Relaxed structures from a DFT study of W on Al's site at the superlattice intrinsic stacking fault on (111) in Al3Sc (Pm-3m)

They can include metastable forms and reference structures, such as a clean host or a free molecule. Learned potentials proposed many of the starting structures, and made any amorphous part.

A guest at one site (Al89Sc30W), relaxed in r2SCAN:
120
Lattice="8.6692 -5.0052 0 0 10.0104 0 -2.8897 -1.6684 23.5511" pbc="T T T"
Sc 5.777 -3.33 1.211
Al 1.442 -0.827 1.211
Al 4.332 -0.827 1.21
Al 7.222 -0.826 1.213
Al -0.003 1.675 1.213
Sc 2.887 1.674 1.209
Al 5.776 1.673 1.213
Al 1.442 4.178 1.212
Al 4.332 4.178 1.212
Al 7.223 4.179 1.211
Sc -0.003 6.681 1.211
Al 2.887 6.682 1.211
Al 7.223 -4.165 3.573
Sc 2.888 -1.662 3.568
Al 5.778 -1.662 3.572
Al 1.443 0.84 3.572
Al 4.333 0.84 3.57
Al 7.222 0.841 3.571
Sc -0.002 3.343 3.57
Al 2.888 3.343 3.573
Sc 5.778 3.342 3.569
Al 1.443 5.846 3.572
Al 4.334 5.845 3.572
Al -0.001 8.35 3.573
Al 4.337 -2.497 5.929
Al 7.225 -2.495 5.933
Al 2.89 0.003 5.93
Sc 5.783 0.01 5.941
Al 1.442 2.507 5.935
Al 4.339 2.51 5.934
Al 7.224 2.513 5.935
Al 0.001 5.009 5.934
Sc 2.887 5.006 5.943
Al 5.78 5.008 5.934
Al 1.448 7.516 5.929
Sc -0.004 0.009 5.95
Sc 5.778 -3.329 8.289
Al 1.439 -0.822 8.279
Al 4.343 -0.83 8.267
Al 7.236 -0.828 8.296
Al 0 1.665 8.318
Sc 2.894 1.663 8.294
Al 5.792 1.692 8.297
Al 1.437 4.161 8.301
Al 4.344 4.168 8.295
Al 7.233 4.181 8.319
Sc 0.017 6.686 8.293
Al 2.897 6.676 8.266
Al 7.295 -4.205 10.64
Sc 2.913 -1.675 10.582
Al 5.783 -1.582 10.644
Al 4.421 0.804 10.614
Al 7.158 0.812 10.622
Al 2.882 3.417 10.621
Al 1.519 5.79 10.613
Al 4.27 5.803 10.645
Al 1.408 0.761 10.699
Sc -0.007 3.34 10.684
Sc 5.781 3.353 10.684
Al 0.05 8.423 10.698
Al 2.858 -3.31 12.975
Sc 5.81 -3.347 12.955
W 1.52 -0.868 12.966
Al -1.229 -0.78 12.977
Al 4.3 -0.81 12.974
Al 0.067 1.467 12.976
Al 5.768 1.573 12.981
Sc 2.908 1.712 12.956
Al -1.556 4.216 12.982
Al 1.527 4.238 12.98
Al 4.245 4.256 12.981
Sc -0.024 6.646 12.956
Al 0.05 -1.628 15.243
Al 1.44 0.778 15.241
Al 4.346 -4.166 15.31
Al 5.785 -1.673 15.314
Al -1.439 0.837 15.318
Al 4.337 0.851 15.332
Sc -0.009 3.335 15.293
Al 2.879 3.32 15.333
Sc 5.781 3.352 15.293
Al 1.435 5.834 15.332
Al -1.431 5.864 15.332
Sc 2.919 -1.681 15.385
Al 5.78 -4.997 17.675
Al 1.425 -2.498 17.682
Al 4.343 -2.502 17.697
Sc -0.003 0.009 17.677
Al 2.88 0.024 17.682
Sc 5.777 0.011 17.666
Al -1.446 2.507 17.676
Al 1.442 2.501 17.668
Al 4.336 2.515 17.678
Al -0.005 5.005 17.679
Sc 2.885 5.01 17.665
Al -1.439 7.52 17.668
Al 2.886 -3.332 20.039
Sc 5.78 -3.329 20.049
Al -1.448 -0.827 20.041
Al 1.44 -0.826 20.041
Al 4.335 -0.824 20.041
Al -0.002 1.677 20.04
Sc 2.886 1.678 20.04
Al 5.777 1.678 20.035
Al -1.447 4.179 20.037
Al 1.44 4.178 20.035
Al 4.333 4.18 20.037
Sc -0.006 6.682 20.04
Al 4.332 -4.164 22.402
Al -0.002 -1.66 22.399
Sc 2.889 -1.661 22.402
Al 5.778 -1.659 22.402
Al -1.445 0.842 22.401
Al 1.441 0.842 22.4
Al 4.334 0.841 22.399
Sc -0.003 3.346 22.402
Al 2.887 3.345 22.399
Sc 5.776 3.346 22.402
Al -1.448 5.848 22.4
Al 1.443 5.847 22.398

A guest at one site (Al89Sc30W), relaxed in r2SCAN:
120
Lattice="8.6692 -5.0052 0 0 10.0104 0 -2.8897 -1.6684 23.5511" pbc="T T T"
Sc 5.777 -3.329 1.215
Al 1.442 -0.826 1.212
Al 4.331 -0.827 1.211
Al 7.223 -0.827 1.211
Al -0.002 1.674 1.212
Sc 2.887 1.676 1.214
Al 5.777 1.677 1.21
Al 1.443 4.178 1.213
Al 4.332 4.179 1.212
Al 7.222 4.178 1.21
Sc -0.003 6.68 1.213
Al 2.888 6.681 1.214
Al 7.227 -4.168 3.574
Sc 2.89 -1.663 3.57
Al 5.781 -1.661 3.575
Al 1.445 0.839 3.572
Al 4.335 0.839 3.575
Al 7.225 0.84 3.574
Sc 0.001 3.342 3.57
Al 2.889 3.344 3.574
Sc 5.78 3.341 3.569
Al 1.448 5.845 3.574
Al 4.334 5.845 3.574
Al 0 8.348 3.574
Al 4.335 -2.496 5.934
Al 7.23 -2.498 5.935
Sc 0.001 0.002 5.945
Al 2.894 0 5.935
Sc 5.784 0.003 5.949
Al 1.447 2.508 5.935
Al 4.341 2.508 5.934
Al 7.226 2.506 5.934
Al 0.005 5.008 5.935
Sc 2.895 5.01 5.946
Al 5.783 5.006 5.936
Al 1.45 7.513 5.932
Sc 5.787 -3.33 8.3
Al 1.457 -0.838 8.286
Al 4.341 -0.833 8.295
Al 7.24 -0.835 8.292
Al 0.007 1.678 8.286
Sc 2.898 1.673 8.303
Al 5.79 1.674 8.294
Al 1.445 4.172 8.289
Al 4.351 4.175 8.288
Al 7.223 4.169 8.293
Sc 0.007 6.675 8.296
Al 2.897 6.688 8.289
Al 7.308 -4.217 10.635
Al 1.378 0.791 10.622
Al 4.424 0.791 10.628
Sc 0.019 3.332 10.646
Al 2.898 3.428 10.623
Al 1.529 5.802 10.634
Al 4.275 5.805 10.632
Al 0.006 8.419 10.631
Sc 2.903 -1.658 10.65
Al 5.793 -1.575 10.654
Al 7.158 0.789 10.655
Sc 5.783 3.335 10.653
Sc 2.899 1.669 12.929
Al 2.91 -3.412 12.968
Sc 5.802 -3.345 12.954
Al -1.363 -0.805 12.968
Al 1.379 -0.793 12.967
Al 4.4 -0.773 13.038
Al 0.017 1.588 12.996
Al 5.766 1.589 13.038
Al -1.48 4.198 12.981
Al 1.527 4.206 12.995
Al 4.272 4.219 12.967
Sc 0.023 6.668 12.958
Al 4.347 -4.165 15.32
Al 0.004 -1.675 15.324
Sc 2.875 -1.7 15.316
Al 5.754 -1.589 15.302
W 4.347 0.831 15.289
Al -1.441 0.855 15.325
Al 1.559 0.855 15.338
Al 2.932 3.234 15.339
Sc 0.005 3.337 15.321
Sc 5.803 3.37 15.313
Al -1.524 5.829 15.301
Al 1.431 5.831 15.326
Al 2.924 0.06 17.589
Al 4.304 2.45 17.591
Al 5.767 -5.013 17.689
Al 1.45 -2.479 17.691
Al 4.335 -2.504 17.685
Sc -0.009 0.013 17.665
Sc 5.791 -0.001 17.692
Al -1.453 2.508 17.67
Al 1.44 2.511 17.682
Al -0.003 5.018 17.67
Sc 2.878 5.016 17.665
Al -1.44 7.516 17.685
Al 2.884 -3.333 20.044
Sc 5.771 -3.333 20.043
Al -1.447 -0.822 20.043
Al 1.445 -0.817 20.031
Al 4.319 -0.821 20.032
Al -0.007 1.677 20.038
Sc 2.881 1.681 20.045
Al 5.766 1.684 20.03
Al -1.448 4.179 20.044
Al 1.44 4.181 20.039
Al 4.325 4.173 20.031
Sc -0.003 6.689 20.043
Al 4.329 -4.163 22.399
Al -0.004 -1.655 22.398
Sc 2.885 -1.657 22.398
Al 5.774 -1.661 22.399
Al -1.448 0.842 22.4
Al 1.44 0.844 22.403
Al 4.328 0.846 22.4
Sc -0.004 3.347 22.404
Al 2.885 3.347 22.402
Sc 5.773 3.346 22.397
Al 1.443 5.848 22.401
Al -1.447 5.85 22.401

A guest at one site (Al89Sc30W), relaxed in r2SCAN:
120
Lattice="8.6692 -5.0052 0 0 10.0104 0 -2.8897 -1.6684 23.5511" pbc="T T T"
Sc 5.768 -3.326 1.209
Al 1.439 -0.823 1.211
Al 4.324 -0.825 1.207
Al 7.216 -0.824 1.212
Al -0.008 1.682 1.21
Sc 2.88 1.682 1.209
Al 5.772 1.677 1.208
Al 1.435 4.182 1.214
Al 4.324 4.184 1.212
Al 7.219 4.184 1.208
Sc -0.009 6.685 1.217
Al 2.881 6.686 1.214
Al 7.223 -4.164 3.572
Sc 2.886 -1.66 3.573
Al 5.776 -1.659 3.572
Al 1.44 0.842 3.571
Al 4.332 0.84 3.572
Al 7.22 0.841 3.574
Sc -0.004 3.346 3.574
Al 2.886 3.349 3.571
Sc 5.776 3.344 3.567
Al 1.443 5.847 3.574
Al 4.33 5.847 3.571
Al -0.003 8.353 3.574
Al 4.335 -2.498 5.932
Al 7.229 -2.495 5.933
Sc 0.002 0.006 5.946
Al 2.893 0.002 5.933
Sc 5.782 0.005 5.947
Al 1.444 2.509 5.933
Al 4.339 2.51 5.931
Al 7.226 2.511 5.933
Al 0.001 5.008 5.934
Sc 2.891 5.009 5.945
Al 5.781 5.006 5.932
Al 1.449 7.515 5.933
Sc 5.786 -3.334 8.293
Al 1.459 -0.834 8.286
Al 4.335 -0.834 8.291
Al 7.241 -0.836 8.29
Al 0.008 1.679 8.291
Sc 2.898 1.672 8.291
Al 5.787 1.68 8.288
Al 1.446 4.169 8.293
Al 4.349 4.169 8.286
Al 7.225 4.17 8.289
Sc 0.008 6.677 8.294
Al 2.897 6.682 8.289
Al 7.305 -4.211 10.629
Al 5.792 -1.587 10.633
Al 1.386 0.793 10.635
Al 4.417 0.793 10.632
Al 7.164 0.791 10.633
Sc 5.792 3.335 10.649
Al 2.903 3.42 10.635
Al 1.529 5.798 10.63
Al 4.278 5.796 10.628
Al 0.013 8.425 10.627
Sc 2.903 -1.668 10.651
Sc 0.013 3.336 10.665
Al 2.907 -3.421 12.968
Sc 5.795 -3.343 12.956
Al -1.359 -0.797 12.968
Al 1.389 -0.787 12.984
Al 4.423 -0.8 12.982
Al 0.025 1.574 12.992
Al 5.801 1.584 12.983
Sc 2.912 1.661 12.952
Al -1.502 4.21 12.981
Al 1.544 4.204 12.99
Al 4.273 4.205 12.984
Sc 0.019 6.671 12.954
Al 4.344 -4.188 15.307
Al 0.023 -1.659 15.307
Sc 2.909 -1.675 15.308
Al 5.792 -1.684 15.338
Al -1.444 0.833 15.317
Al 4.348 0.83 15.317
Sc 0.003 3.34 15.299
Sc 5.798 3.329 15.309
Al -1.421 5.844 15.335
Al 1.451 5.847 15.316
Al 1.489 0.895 15.406
Al 2.865 3.275 15.406
Al 5.783 -4.997 17.675
Al 1.444 -2.502 17.675
Al 4.346 -2.486 17.679
Sc -0.015 -0.025 17.661
Sc 5.783 0.004 17.668
Al 2.861 0.096 17.656
Al -1.34 2.522 17.703
W 1.449 2.505 17.69
Al 4.241 2.489 17.656
Al 0.041 4.914 17.702
Sc 2.909 5.038 17.66
Al -1.448 7.497 17.679
Al 2.869 -3.348 20.048
Sc 5.761 -3.322 20.046
Al -1.441 -0.801 20.047
Al 1.438 -0.829 20.041
Al 4.326 -0.828 20.025
Al 0.025 1.729 19.959
Al 5.776 1.683 20.024
Al 1.411 4.125 19.957
Al -1.454 4.183 20.042
Al 4.331 4.185 20.041
Sc -0.016 6.692 20.045
Sc 2.902 1.668 20.068
Al 4.327 -4.155 22.407
Al -0.011 -1.659 22.407
Sc 2.877 -1.659 22.397
Al 5.768 -1.654 22.4
Al 4.33 0.846 22.408
Al -1.447 0.853 22.391
Al 1.422 0.85 22.394
Sc -0.015 3.354 22.41
Al 2.872 3.36 22.392
Sc 5.773 3.356 22.396
Al 1.434 5.843 22.392
Al -1.456 5.854 22.401

A guest at one site (Al89Sc30W), relaxed in r2SCAN:
120
Lattice="8.6692 -5.0052 0 0 10.0104 0 -2.8897 -1.6684 23.5511" pbc="T T T"
Sc 5.763 -3.329 1.211
Al 1.44 -0.815 1.204
Al 4.31 -0.819 1.202
Al 7.217 -0.823 1.217
Al -0.014 1.681 1.21
Sc 2.874 1.685 1.219
Al 5.761 1.691 1.203
Al 1.431 4.185 1.21
Al 4.321 4.174 1.204
Al 7.215 4.187 1.216
Sc -0.01 6.691 1.211
Al 2.876 6.683 1.218
Al 7.217 -4.163 3.572
Sc 2.879 -1.655 3.568
Al 5.771 -1.658 3.571
Al 1.434 0.845 3.574
Al 4.325 0.845 3.573
Al 7.217 0.846 3.57
Sc -0.01 3.347 3.574
Sc 5.768 3.347 3.567
Al 2.88 3.35 3.575
Al 1.439 5.849 3.574
Al 4.323 5.847 3.57
Al -0.009 8.358 3.57
Al 4.33 -2.495 5.934
Al 7.223 -2.494 5.934
Sc -0.004 0.008 5.947
Al 2.886 0.009 5.931
Sc 5.777 0.008 5.946
Al 1.44 2.512 5.933
Al 4.334 2.512 5.931
Al 7.22 2.512 5.933
Al -0.003 5.011 5.935
Sc 2.886 5.013 5.95
Al 5.775 5.01 5.932
Al 1.441 7.516 5.93
Sc 5.783 -3.33 8.293
Al 1.454 -0.832 8.288
Al 4.332 -0.833 8.289
Al 7.236 -0.831 8.288
Al 0.002 1.682 8.288
Sc 2.894 1.674 8.293
Al 5.784 1.682 8.288
Al 1.439 4.172 8.29
Al 4.346 4.172 8.287
Al 7.22 4.173 8.289
Sc 0.004 6.679 8.294
Al 2.894 6.687 8.287
Al 7.302 -4.21 10.628
Sc 2.899 -1.666 10.648
Al 5.787 -1.583 10.63
Al 1.383 0.796 10.632
Al 4.415 0.796 10.63
Al 7.163 0.797 10.633
Al 2.897 3.42 10.632
Al 1.523 5.8 10.63
Al 4.271 5.801 10.631
Al 0.007 8.425 10.631
Sc 0.009 3.339 10.653
Sc 5.789 3.339 10.652
Al 2.904 -3.42 12.977
Sc 5.793 -3.34 12.951
Al -1.36 -0.795 12.979
Al 1.39 -0.796 12.978
Al 4.418 -0.795 12.976
Al 0.013 1.581 12.981
Al 5.792 1.587 12.982
Sc 2.904 1.665 12.96
Al -1.501 4.211 12.98
Al 1.528 4.211 12.982
Al 4.278 4.208 12.98
Sc 0.015 6.673 12.961
Al 4.361 -4.172 15.32
Al 0.023 -1.687 15.333
Sc 2.91 -1.678 15.308
Al 5.798 -1.683 15.323
Al -1.438 0.834 15.318
Al 1.477 0.831 15.331
Al 4.334 0.827 15.33
Sc 0.019 3.337 15.318
Al 2.906 3.329 15.317
Sc 5.794 3.326 15.319
Al -1.424 5.837 15.316
Al 1.455 5.849 15.33
Sc -0.002 0.009 17.645
Al 5.794 -5.008 17.692
Al 4.353 -2.508 17.673
Sc 5.804 -0.006 17.66
Al -1.43 2.502 17.693
Al 1.459 2.508 17.674
Al 4.337 2.481 17.669
Al 0.027 5.025 17.668
Sc 2.913 4.997 17.661
Al -1.435 7.504 17.675
Al 1.486 -2.448 17.763
Al 2.871 -0.052 17.76
Sc 5.783 -3.331 20.043
Al 2.859 -3.241 20.016
W 1.45 -0.832 20.041
Al 4.239 -0.845 20.015
Sc 2.911 1.705 20.041
Al 5.783 1.67 20.038
Al -1.454 4.163 20.039
Al 1.45 4.177 20.039
Al 4.343 4.194 20.038
Sc -0.015 6.647 20.044
Al -1.339 -0.813 20.063
Al 0.04 1.577 20.061
Al 0.024 -1.606 22.32
Al 1.41 0.791 22.317
Al 4.325 -4.163 22.387
Sc 2.897 -1.666 22.423
Al 5.773 -1.652 22.386
Al -1.457 0.848 22.406
Al 4.335 0.848 22.404
Al 2.87 3.331 22.411
Sc -0.016 3.356 22.403
Sc 5.763 3.352 22.402
Al 1.44 5.842 22.405
Al -1.445 5.87 22.412

A guest at one site (Al89Sc30W), relaxed in r2SCAN:
120
Lattice="8.6692 -5.0052 0 0 10.0104 0 -2.8897 -1.6684 23.5511" pbc="T T T"
Al 5.805 1.729 1.13
Al 7.188 4.125 1.125
Sc 5.764 -3.319 1.215
Al 1.444 -0.822 1.215
Al 4.336 -0.804 1.222
Al 7.219 -0.832 1.216
Al -0.021 1.66 1.222
Sc 2.872 1.681 1.215
Al 1.435 4.178 1.196
Al 4.323 4.184 1.216
Sc 0.009 6.673 1.233
Al 2.884 6.689 1.198
Al 7.214 -4.169 3.566
Al 5.767 -1.656 3.579
Sc 2.881 -1.65 3.568
Al 1.435 0.848 3.578
Al 7.201 0.848 3.563
Al 4.333 0.852 3.566
Sc -0.015 3.344 3.568
Al 2.877 3.352 3.571
Sc 5.764 3.354 3.577
Al 1.439 5.849 3.578
Al 4.322 5.854 3.572
Al -0.018 8.367 3.563
Al 4.326 -2.49 5.934
Al 7.217 -2.493 5.93
Sc -0.011 0.01 5.944
Al 2.882 0.011 5.931
Sc 5.771 0.013 5.944
Al 1.436 2.513 5.933
Al 4.328 2.515 5.934
Al 7.213 2.516 5.934
Al -0.007 5.013 5.929
Al 5.772 5.014 5.936
Al 1.443 7.522 5.93
Sc 2.882 5.016 5.95
Sc 5.778 -3.327 8.298
Al 1.451 -0.829 8.286
Al 4.324 -0.83 8.289
Al 7.231 -0.83 8.287
Al -0.002 1.684 8.287
Sc 2.889 1.677 8.298
Al 5.779 1.687 8.287
Al 1.436 4.174 8.29
Al 4.341 4.177 8.289
Al 7.214 4.176 8.288
Sc 0 6.682 8.291
Al 2.889 6.691 8.288
Al 7.3 -4.209 10.629
Al 5.783 -1.58 10.631
Al 1.377 0.798 10.633
Al 4.409 0.797 10.632
Al 7.157 0.798 10.631
Al 2.892 3.425 10.632
Al 1.519 5.804 10.63
Al 4.265 5.803 10.631
Al 0.003 8.429 10.631
Sc 2.893 -1.663 10.651
Sc 0.003 3.342 10.652
Sc 5.783 3.341 10.653
Al 2.899 -3.414 12.981
Sc 5.788 -3.337 12.954
Al -1.366 -0.794 12.98
Al 1.383 -0.793 12.981
Al 4.412 -0.794 12.98
Al 0.009 1.587 12.979
Al 5.788 1.586 12.981
Sc 2.896 1.67 12.96
Al -1.508 4.213 12.979
Al 1.523 4.214 12.979
Al 4.272 4.215 12.98
Sc 0.008 6.675 12.954
Al 4.356 -4.166 15.324
Al 0.012 -1.68 15.326
Sc 2.905 -1.671 15.321
Al 5.791 -1.68 15.321
Al -1.441 0.835 15.322
Al 1.462 0.836 15.324
Al 4.341 0.835 15.323
Sc 0.011 3.334 15.312
Al 2.9 3.327 15.326
Sc 5.793 3.332 15.319
Al -1.424 5.842 15.319
Al 1.45 5.842 15.323
Al 5.796 -5.003 17.672
Al 1.456 -2.509 17.673
Al 4.353 -2.497 17.686
Sc 0.014 -0.01 17.666
Al 2.912 -0.012 17.688
Sc 5.799 -0.007 17.658
Al -1.431 2.497 17.678
Al 1.458 2.501 17.673
Al 4.362 2.498 17.689
Al 0.018 5.004 17.679
Sc 2.91 5.008 17.666
Al -1.436 7.499 17.686
Al 2.916 -3.32 20.027
Sc 5.8 -3.344 20.038
Al -1.44 -0.855 20.027
Al 1.448 -0.836 20.034
Sc 2.886 1.678 20.021
Al -1.431 4.169 20.034
Al 4.344 4.18 20.033
Sc 0.022 6.67 20.037
Al 4.373 -0.78 20.123
Al 5.76 1.619 20.12
Al 0.011 1.661 20.052
Al 1.461 4.175 20.053
Al 4.338 -4.165 22.401
Al 0.002 -1.664 22.399
Sc 2.876 -1.693 22.401
Al 5.748 -1.57 22.377
W 4.337 0.838 22.399
Al -1.433 0.853 22.4
Al 1.548 0.856 22.425
Al 2.927 3.249 22.424
Sc 0.003 3.342 22.4
Sc 5.8 3.372 22.398
Al -1.542 5.829 22.377
Al 1.439 5.83 22.399
